Relaxed structures from a DFT study of NH2 adsorbed on hydroxylated anatase TiO2(001), with 4.7 terminal OH per nm²

They can include metastable forms and reference structures, such as a clean host or a free molecule. Learned potentials proposed many of the starting structures, and made any amorphous part.

A slab (H14NO78Ti36, net moment 1 μB), relaxed in r2SCAN+rVV10 with the first 63 atoms held:
129
Lattice="11.3252 0 0 0 11.3252 0 0 0 29" pbc="T T F"
H 8.209 0.358 5
H 1.219 0.565 5.51
H 5.074 3.08 5.616
O 7.602 0.597 5.709
H 11.316 2.146 5.725
O 0.296 0.587 5.818
O 3.492 0.589 5.821
H 3.692 1.567 5.768
H 7.426 2.144 5.76
O 11.254 3.138 5.788
O 4.137 3.077 5.883
O 7.269 3.125 5.881
O 0.017 5.879 6.621
O 3.733 5.895 6.627
O 7.56 5.909 6.598
O 11.28 9.149 6.622
O 3.805 9.166 6.598
O 7.571 9.197 6.658
Ti 11.31 4.165 7.205
Ti 3.755 10.856 7.22
Ti 7.536 10.867 7.233
Ti 3.772 4.221 7.28
Ti 7.527 4.213 7.252
Ti 11.322 10.812 7.269
Ti -0.001 7.499 7.414
Ti 3.772 7.538 7.405
Ti 7.549 7.511 7.417
O 9.453 11.131 7.65
O 5.666 11.151 7.643
O 1.909 3.917 7.657
O 9.411 4.004 7.693
O 5.644 4.198 7.778
O 5.663 7.532 7.775
O 9.434 7.519 7.785
O 1.884 7.566 7.78
O 1.871 10.9 7.752
O 3.765 3.738 9.233
O 7.541 3.722 9.218
O 11.323 3.737 9.187
O 7.551 11.246 9.197
O 11.315 11.25 9.237
O 3.781 11.277 9.204
O 3.774 7.502 9.328
O 7.546 7.479 9.333
O 11.324 7.494 9.337
Ti 1.874 3.714 9.639
Ti 9.431 3.734 9.633
Ti 5.655 11.305 9.639
Ti 9.438 11.298 9.65
Ti 5.659 3.75 9.663
Ti 1.887 7.501 9.727
Ti 5.658 7.518 9.728
Ti 9.437 7.51 9.728
Ti 1.89 11.271 9.658
O 1.877 1.839 10.058
O 5.665 1.846 10.059
O 9.434 1.844 10.06
O 1.883 5.615 10.093
O 5.657 5.631 10.125
O 9.435 5.617 10.103
O 1.894 9.389 10.119
O 5.66 9.404 10.093
O 9.427 9.398 10.096
O 5.644 11.284 11.599
O 9.437 11.297 11.637
O 1.869 3.723 11.672
O 5.67 3.722 11.694
O 9.428 3.725 11.681
O 1.884 7.512 11.671
O 5.66 7.516 11.699
O 9.433 7.508 11.688
O 1.885 11.296 11.656
Ti 1.882 9.413 12.041
Ti 5.655 9.408 12.031
Ti 9.433 9.414 12.03
Ti 5.649 1.825 12.074
Ti 1.878 1.86 12.107
Ti 9.434 1.864 12.1
Ti 1.881 5.612 12.096
Ti 5.668 5.587 12.124
Ti 9.44 5.601 12.127
O 3.77 9.416 12.437
O 7.543 9.416 12.423
O 11.321 9.402 12.428
O 7.547 1.816 12.51
O 3.762 1.853 12.53
O -0.001 5.603 12.543
O 3.78 5.616 12.529
O 11.312 1.822 12.551
O 7.544 5.624 12.578
O 5.661 1.371 13.954
O 1.899 6.038 13.989
O 1.88 9.409 13.993
O 9.431 9.408 13.973
O 5.66 9.46 13.982
O 1.887 1.684 14.09
O 9.401 1.682 14.095
O 5.637 5.776 14.118
O 9.455 5.862 14.075
Ti 7.545 9.394 14.344
Ti 3.77 9.424 14.357
Ti 11.317 9.412 14.352
Ti 0 1.433 14.53
Ti 3.786 1.402 14.501
Ti 7.53 1.367 14.464
Ti 0.017 6.102 14.516
Ti 3.773 6.094 14.482
Ti 7.561 6.05 14.553
O 3.813 7.77 15.122
O 7.531 7.76 15.129
O 7.594 11.038 15.145
O 11.294 11.073 15.124
O 11.303 7.794 15.159
O 3.73 11.05 15.166
O 4.135 2.503 15.863
O 7.09 2.5 15.862
H 3.873 3.468 15.944
H 0.202 4.04 15.934
O 0.273 5.042 15.916
O 3.418 4.961 15.899
H 6.126 2.501 16.045
O 11.277 2.516 15.967
H 7.421 4.037 15.958
O 7.608 5.017 15.992
H 2.484 4.975 16.175
H 10.506 2.583 16.637
N 9.284 3.009 17.582
H 8.961 3.98 17.568
H 8.593 2.469 18.104

A slab (H14NO78Ti36, net moment 1 μB), relaxed in r2SCAN+rVV10 with the first 63 atoms held:
129
Lattice="11.3252 0 0 0 11.3252 0 0 0 29" pbc="T T F"
H 8.209 0.358 5
H 1.219 0.565 5.51
H 5.074 3.08 5.616
O 7.602 0.597 5.709
H 11.316 2.146 5.725
O 0.296 0.587 5.818
O 3.492 0.589 5.821
H 3.692 1.567 5.768
H 7.426 2.144 5.76
O 11.254 3.138 5.788
O 4.137 3.077 5.883
O 7.269 3.125 5.881
O 0.017 5.879 6.621
O 3.733 5.895 6.627
O 7.56 5.909 6.598
O 11.28 9.149 6.622
O 3.805 9.166 6.598
O 7.571 9.197 6.658
Ti 11.31 4.165 7.205
Ti 3.755 10.856 7.22
Ti 7.536 10.867 7.233
Ti 3.772 4.221 7.28
Ti 7.527 4.213 7.252
Ti 11.322 10.812 7.269
Ti -0.001 7.499 7.414
Ti 3.772 7.538 7.405
Ti 7.549 7.511 7.417
O 9.453 11.131 7.65
O 5.666 11.151 7.643
O 1.909 3.917 7.657
O 9.411 4.004 7.693
O 5.644 4.198 7.778
O 5.663 7.532 7.775
O 9.434 7.519 7.785
O 1.884 7.566 7.78
O 1.871 10.9 7.752
O 3.765 3.738 9.233
O 7.541 3.722 9.218
O 11.323 3.737 9.187
O 7.551 11.246 9.197
O 11.315 11.25 9.237
O 3.781 11.277 9.204
O 3.774 7.502 9.328
O 7.546 7.479 9.333
O 11.324 7.494 9.337
Ti 1.874 3.714 9.639
Ti 9.431 3.734 9.633
Ti 5.655 11.305 9.639
Ti 9.438 11.298 9.65
Ti 5.659 3.75 9.663
Ti 1.887 7.501 9.727
Ti 5.658 7.518 9.728
Ti 9.437 7.51 9.728
Ti 1.89 11.271 9.658
O 1.877 1.839 10.058
O 5.665 1.846 10.059
O 9.434 1.844 10.06
O 1.883 5.615 10.093
O 5.657 5.631 10.125
O 9.435 5.617 10.103
O 1.894 9.389 10.119
O 5.66 9.404 10.093
O 9.427 9.398 10.096
O 5.638 11.285 11.607
O 9.46 11.295 11.643
O 1.895 3.722 11.665
O 5.661 3.72 11.696
O 9.386 3.724 11.662
O 1.88 7.512 11.666
O 5.659 7.52 11.699
O 9.456 7.504 11.696
O 1.876 11.295 11.661
Ti 1.87 9.414 12.043
Ti 5.678 9.41 12.03
Ti 5.639 1.827 12.079
Ti 1.875 1.866 12.099
Ti 9.411 1.867 12.082
Ti 1.881 5.615 12.086
Ti 5.665 5.59 12.121
Ti 9.421 5.593 12.119
Ti 9.49 9.412 12.053
O 3.78 9.408 12.438
O 7.57 9.409 12.424
O 3.751 1.825 12.537
O 7.531 1.779 12.488
O 11.303 1.853 12.513
O 3.775 5.622 12.524
O 11.319 5.551 12.515
O 0.022 9.385 12.481
O 7.53 5.643 12.564
O 5.654 1.464 13.99
O 1.889 6.056 13.97
O 1.898 9.388 14.001
O 9.463 9.407 13.996
O 5.681 9.481 13.987
O 1.863 1.768 14.1
O 9.382 1.821 14.074
O 9.438 5.728 14.072
O 5.624 5.776 14.117
Ti 3.814 9.425 14.342
Ti 7.594 9.399 14.33
Ti 3.77 1.425 14.517
Ti 7.534 1.399 14.463
Ti 11.296 1.526 14.476
Ti 11.321 5.998 14.478
Ti 3.761 6.098 14.472
Ti 0.052 9.384 14.472
Ti 7.549 6.035 14.559
O 11.181 11.189 14.947
O 11.182 7.675 15.067
O 3.811 7.782 15.129
O 7.548 7.756 15.101
O 7.62 11.065 15.11
O 3.693 11.059 15.162
O 4.036 2.483 15.919
O 7.209 2.495 15.916
O 0.355 4.972 15.896
O 3.362 4.963 15.869
H 3.825 3.461 15.974
H 0.155 4 16.043
O 7.577 5.057 16.021
O 11.208 2.483 16.08
H 7.519 4.066 16.063
H 2.402 4.927 16.057
H 6.276 2.481 16.195
N 1.109 9.482 16.44
H 10.461 2.321 16.667
H 1.678 10.285 16.713
H 1.339 8.671 17.015

A slab (H14NO78Ti36, net moment 1 μB), relaxed in r2SCAN+rVV10 with the first 63 atoms held:
129
Lattice="11.3252 0 0 0 11.3252 0 0 0 29" pbc="T T F"
H 8.209 0.358 5
H 1.219 0.565 5.51
H 5.074 3.08 5.616
O 7.602 0.597 5.709
H 11.316 2.146 5.725
O 0.296 0.587 5.818
O 3.492 0.589 5.821
H 3.692 1.567 5.768
H 7.426 2.144 5.76
O 11.254 3.138 5.788
O 4.137 3.077 5.883
O 7.269 3.125 5.881
O 0.017 5.879 6.621
O 3.733 5.895 6.627
O 7.56 5.909 6.598
O 11.28 9.149 6.622
O 3.805 9.166 6.598
O 7.571 9.197 6.658
Ti 11.31 4.165 7.205
Ti 3.755 10.856 7.22
Ti 7.536 10.867 7.233
Ti 3.772 4.221 7.28
Ti 7.527 4.213 7.252
Ti 11.322 10.812 7.269
Ti -0.001 7.499 7.414
Ti 3.772 7.538 7.405
Ti 7.549 7.511 7.417
O 9.453 11.131 7.65
O 5.666 11.151 7.643
O 1.909 3.917 7.657
O 9.411 4.004 7.693
O 5.644 4.198 7.778
O 5.663 7.532 7.775
O 9.434 7.519 7.785
O 1.884 7.566 7.78
O 1.871 10.9 7.752
O 3.765 3.738 9.233
O 7.541 3.722 9.218
O 11.323 3.737 9.187
O 7.551 11.246 9.197
O 11.315 11.25 9.237
O 3.781 11.277 9.204
O 3.774 7.502 9.328
O 7.546 7.479 9.333
O 11.324 7.494 9.337
Ti 1.874 3.714 9.639
Ti 9.431 3.734 9.633
Ti 5.655 11.305 9.639
Ti 9.438 11.298 9.65
Ti 5.659 3.75 9.663
Ti 1.887 7.501 9.727
Ti 5.658 7.518 9.728
Ti 9.437 7.51 9.728
Ti 1.89 11.271 9.658
O 1.877 1.839 10.058
O 5.665 1.846 10.059
O 9.434 1.844 10.06
O 1.883 5.615 10.093
O 5.657 5.631 10.125
O 9.435 5.617 10.103
O 1.894 9.389 10.119
O 5.66 9.404 10.093
O 9.427 9.398 10.096
O 5.642 11.288 11.602
O 9.436 11.292 11.635
O 1.827 3.721 11.655
O 5.691 3.721 11.688
O 9.427 3.723 11.681
O 1.913 7.509 11.685
O 5.652 7.518 11.702
O 9.428 7.514 11.685
O 1.913 11.297 11.663
Ti 5.646 9.408 12.033
Ti 9.454 9.413 12.028
Ti 5.649 1.828 12.071
Ti 1.873 1.866 12.092
Ti 9.425 1.862 12.09
Ti 1.863 5.603 12.092
Ti 5.663 5.585 12.12
Ti 9.426 5.605 12.12
Ti 1.948 9.411 12.063
O 0.025 9.39 12.426
O 7.556 9.411 12.425
O 7.549 1.801 12.503
O 11.304 1.778 12.532
O 3.755 1.891 12.508
O 3.769 5.577 12.503
O 11.301 5.63 12.524
O 3.8 9.422 12.492
O 7.536 5.636 12.571
O 5.659 1.43 13.963
O 1.868 5.859 14.001
O 1.913 9.424 14.015
O 9.456 9.418 13.98
O 5.683 9.504 13.987
O 9.405 1.712 14.095
O 1.858 1.845 14.089
O 5.63 5.739 14.113
O 9.436 5.863 14.07
Ti 0.047 9.407 14.325
Ti 7.59 9.406 14.332
Ti 7.529 1.384 14.463
Ti 0.001 1.455 14.502
Ti 3.766 1.514 14.483
Ti 3.75 6.004 14.457
Ti 11.32 6.075 14.518
Ti 3.84 9.45 14.483
Ti 7.546 6.054 14.553
O 3.703 7.678 14.981
O 0.01 7.781 15.119
O 7.492 7.779 15.131
O 11.323 11.109 15.07
O 3.596 11.179 15.068
O 7.59 11.049 15.152
O 4.155 2.536 15.902
O 7.154 2.511 15.871
O 11.241 2.493 16.043
H 3.904 3.502 16.018
H 0.061 4.062 16.038
H 7.52 4.071 16.044
O 3.442 4.976 15.977
O 0.16 5.052 15.954
O 7.6 5.061 16.003
H 6.194 2.551 16.063
H 2.516 4.985 16.268
N 4.939 9.423 16.432
H 10.576 2.265 16.701
H 5.413 8.593 16.792
H 5.279 10.26 16.908

A slab (H14NO78Ti36, net moment 1 μB), relaxed in r2SCAN+rVV10 with the first 63 atoms held:
129
Lattice="11.3252 0 0 0 11.3252 0 0 0 29" pbc="T T F"
H 8.21 0.36 5
H 1.22 0.56 5.51
H 5.07 3.08 5.62
O 7.6 0.6 5.71
H 11.32 2.15 5.72
O 0.3 0.59 5.82
O 3.49 0.59 5.82
H 3.69 1.57 5.77
H 7.43 2.14 5.76
O 11.25 3.14 5.79
O 4.14 3.08 5.88
O 7.27 3.12 5.88
O 0.02 5.88 6.62
O 3.73 5.9 6.63
O 7.56 5.91 6.6
O 3.8 9.17 6.6
O 11.28 9.15 6.62
O 7.57 9.2 6.66
Ti 7.53 4.21 7.25
Ti 11.31 4.16 7.2
Ti 3.76 10.86 7.22
Ti 7.54 10.87 7.23
Ti 3.77 4.22 7.28
Ti 11.32 10.81 7.27
Ti 0 7.5 7.41
Ti 3.77 7.54 7.4
Ti 7.55 7.51 7.42
O 5.67 11.15 7.64
O 9.45 11.13 7.65
O 1.91 3.92 7.66
O 9.41 4 7.69
O 1.87 10.9 7.75
O 5.64 4.2 7.78
O 5.66 7.53 7.78
O 9.43 7.52 7.78
O 1.88 7.57 7.78
O 3.76 3.74 9.23
O 7.54 3.72 9.22
O 11.32 3.74 9.19
O 7.55 11.25 9.2
O 11.32 11.25 9.24
O 3.78 11.28 9.2
O 3.77 7.5 9.33
O 7.55 7.48 9.33
O 11.32 7.49 9.34
Ti 1.87 3.71 9.64
Ti 9.43 3.73 9.63
Ti 5.66 11.3 9.64
Ti 9.44 11.3 9.65
Ti 5.66 3.75 9.66
Ti 1.89 7.5 9.73
Ti 5.66 7.52 9.73
Ti 9.44 7.51 9.73
Ti 1.89 11.27 9.66
O 1.88 1.84 10.06
O 5.66 1.85 10.06
O 9.43 1.84 10.06
O 1.88 5.62 10.09
O 5.66 5.63 10.12
O 9.44 5.62 10.1
O 1.89 9.39 10.12
O 5.66 9.4 10.09
O 9.43 9.4 10.1
O 5.616 11.289 11.614
O 9.436 11.291 11.636
O 1.845 3.722 11.663
O 5.704 3.72 11.678
O 9.439 3.722 11.676
O 1.889 7.513 11.674
O 5.64 7.514 11.709
O 9.43 7.511 11.687
O 1.899 11.298 11.661
Ti 1.899 9.415 12.044
Ti 9.406 9.413 12.029
Ti 5.658 1.837 12.073
Ti 1.892 1.866 12.098
Ti 9.43 1.86 12.088
Ti 1.886 5.615 12.088
Ti 5.688 5.581 12.113
Ti 9.445 5.603 12.118
Ti 5.594 9.41 12.057
O 7.515 9.409 12.424
O 11.308 9.393 12.426
O 7.563 1.782 12.487
O 11.319 1.781 12.538
O 3.763 1.883 12.522
O 0.002 5.612 12.537
O 3.787 5.572 12.498
O 3.743 9.405 12.485
O 7.562 5.639 12.558
O 5.689 1.577 13.987
O 1.907 6.011 13.981
O 1.862 9.421 13.999
O 9.41 9.408 13.982
O 5.625 9.503 14.002
O 9.421 1.718 14.087
O 1.873 1.783 14.107
O 5.663 5.632 14.102
O 9.468 5.864 14.073
Ti 7.492 9.397 14.328
Ti 11.277 9.414 14.323
Ti 3.805 5.996 14.445
Ti 0.017 1.448 14.493
Ti 7.554 1.395 14.467
Ti 3.807 1.518 14.512
Ti 0.027 6.1 14.504
Ti 3.703 9.43 14.482
Ti 7.566 6.031 14.552
O 3.971 7.666 14.974
O 7.483 7.752 15.094
O 7.578 11.061 15.113
O 11.312 11.097 15.084
O 3.812 11.168 15.077
O 0.015 7.802 15.158
O 7.296 2.488 15.939
O 0.284 5.044 15.909
O 3.374 4.972 15.932
O 4.069 2.515 15.965
O 11.209 2.517 16.013
H 3.85 3.489 16.049
H 0.133 4.057 15.991
O 7.654 5.052 16.011
H 7.598 4.061 16.058
H 2.42 4.95 16.129
H 6.367 2.49 16.233
H 10.41 2.408 16.543
N 2.789 9.265 16.506
H 2.062 8.574 16.705
H 2.996 9.808 17.344
